Relaxed surfaces of ScC3MoV2H (R3m)

Miller indices refer to the conventional cell with roughly a = 3.0 Å, c = 29.7 Å. A slab's termination, or an adsorbate's site, needn't be the most stable one. Unless it was free, the lattice is the bulk crystal's, which may come from another functional.

A (01-18) slab (15 C, 5 H, 5 Mo, 5 Sc and 10 V atoms), relaxed in r2SCAN with the first 8 atoms held:
40
Lattice="3.0062 0 0 0 12.0827 0 0 0 23.6733" pbc="T T F"
Mo 1.503 10.526 11.746
C 0 11.988 11.712
Sc 1.503 1.611 11.849
V 1.503 7.551 11.777
H 0 9.035 11.759
V 1.503 4.717 11.909
C 0 6.217 11.901
C 0 3.282 11.962
C 0 2.856 7.298
H 0 12.038 7.427
Sc 1.503 4.727 7.464
Mo 1.503 1.552 7.582
C 0 6.374 7.592
C 0 9.239 7.626
V 1.503 7.722 7.836
V 1.503 10.505 7.782
C 1.503 1.451 9.57
Sc 0 3.175 9.707
C 1.503 4.804 9.742
V 0 9.075 9.723
H 1.503 10.535 9.68
Mo 0 12.017 9.664
V 0 6.201 9.788
C 1.503 7.703 9.788
V 0 6.078 13.852
H 1.503 7.483 13.946
Mo 0 9.015 13.921
C 1.503 10.459 13.921
Sc 0 0.044 13.973
V 0 3.244 13.955
C 1.503 4.709 13.978
C 1.503 1.759 14.107
V 1.503 4.577 15.917
Mo 1.503 7.521 15.876
V 1.503 1.695 16.009
C 0 8.886 16.126
C 0 3.333 16.158
Sc 1.503 10.645 16.225
C 0 0.366 16.266
H 0 6.096 16.256

A (01-15) slab (15 C, 5 H, 5 Mo, 5 Sc and 10 V atoms), relaxed in r2SCAN with the first 14 atoms held:
40
Lattice="3.0062 0 0 1.5031 10.7991 0 0 0 26.5091" pbc="T T F"
C 3.006 4.915 11.278
Mo 1.503 3.489 11.6
H 3.006 2.029 11.907
V 1.503 0.578 12.218
C 1.503 10.094 12.603
V 3.006 8.625 12.906
C 1.503 7.229 13.241
Sc 3.006 5.568 13.46
C 1.503 3.869 13.662
Mo 3.006 2.443 13.984
H 1.503 0.983 14.291
V 1.503 10.331 14.602
C 3.006 9.048 14.987
V 1.503 7.579 15.29
C 3.006 1.381 7.871
V 1.503 2.619 7.898
C 1.503 9.389 8.372
V 3.006 10.723 8.356
Sc 3.006 7.743 8.562
C 1.503 5.986 8.754
Mo 3.006 4.688 9.202
H 1.503 3.174 9.613
V 3.006 1.643 9.942
C 1.503 0.304 10.263
V 1.503 9.635 10.558
C 3.006 8.264 10.796
Sc 1.503 6.648 11.058
C 3.006 6.146 15.652
Sc 1.503 4.461 15.845
C 3.006 2.826 16.109
Mo 1.503 1.408 16.357
H 1.503 10.615 16.667
V 3.006 9.205 17.004
C 1.503 7.96 17.398
V 3.006 6.437 17.54
C 1.503 5.167 18.049
Mo 3.007 0.393 18.45
Sc 3.006 3.468 18.35
C 1.503 1.763 18.575
H 3.006 9.975 18.852

A (0001) slab (6 C, 2 H, 2 Mo, 2 Sc and 4 V atoms), relaxed in r2SCAN with the first 8 atoms held:
16
Lattice="3.0062 0 0 -1.5031 2.6034 0 0 0 33.4743" pbc="T T F"
C 1.503 0.868 12.748
V 0 1.736 13.891
C 0 0 15.115
V 1.503 0.868 16.135
H 0 1.736 17.339
Mo 0 0 18.552
C 1.503 0.868 19.729
Sc 0 1.736 21.204
H 0 0 7.688
Mo 1.503 0.868 8.652
C 0 1.736 9.851
Sc 0 0 11.318
C 0 0 22.646
V 1.503 0.868 23.74
C 0 1.736 25.055
V 0 0 25.976

A (0 1 -1 11) slab (18 C, 6 H, 6 Mo, 6 Sc and 12 V atoms), relaxed in r2SCAN with the first 19 atoms held:
48
Lattice="3.0062 0 0 1.5031 13.7447 0 0 0 25.9271" pbc="T T F"
C 3.006 12.142 10.9
V 1.503 13.479 10.985
H 1.503 1.203 11.196
Mo 3.006 2.678 11.414
C 1.503 4.128 11.607
Sc 3.006 5.791 12.007
C 1.503 7.425 12.378
V 3.006 8.85 12.548
C 1.503 10.334 12.773
V 3.006 11.67 12.858
H 1.503 13.139 13.069
Mo 1.503 0.87 13.288
C 3.006 2.319 13.48
Sc 1.503 3.983 13.88
C 3.006 5.617 14.251
V 1.503 7.042 14.421
C 3.006 8.525 14.647
V 1.503 9.862 14.731
H 3.006 11.331 14.942
H 1.503 5.151 7.53
Mo 3.006 6.451 7.834
C 1.503 7.821 7.784
Sc 3.006 9.543 8.177
C 1.503 11.16 8.534
C 3.006 0.218 8.967
V 3.006 12.435 8.956
V 1.503 1.449 9.334
H 3.006 2.948 9.281
Mo 1.503 4.413 9.533
C 3.006 5.942 9.718
Sc 1.503 7.677 10.164
C 3.006 9.272 10.454
V 1.503 10.657 10.687
Mo 1.503 12.788 15.18
C 1.503 0.471 15.41
Sc 3.006 2.103 15.722
C 1.503 3.78 16.118
V 3.006 5.266 16.212
C 1.503 6.774 16.54
V 3.006 8.124 16.572
Mo 3.006 11.024 16.882
H 1.503 9.558 16.959
C 1.503 12.326 17.355
Sc 1.503 0.277 17.714
C 3.006 2.038 18.033
V 1.503 3.365 17.985
C 3.006 4.938 18.388
V 1.503 6.155 18.381
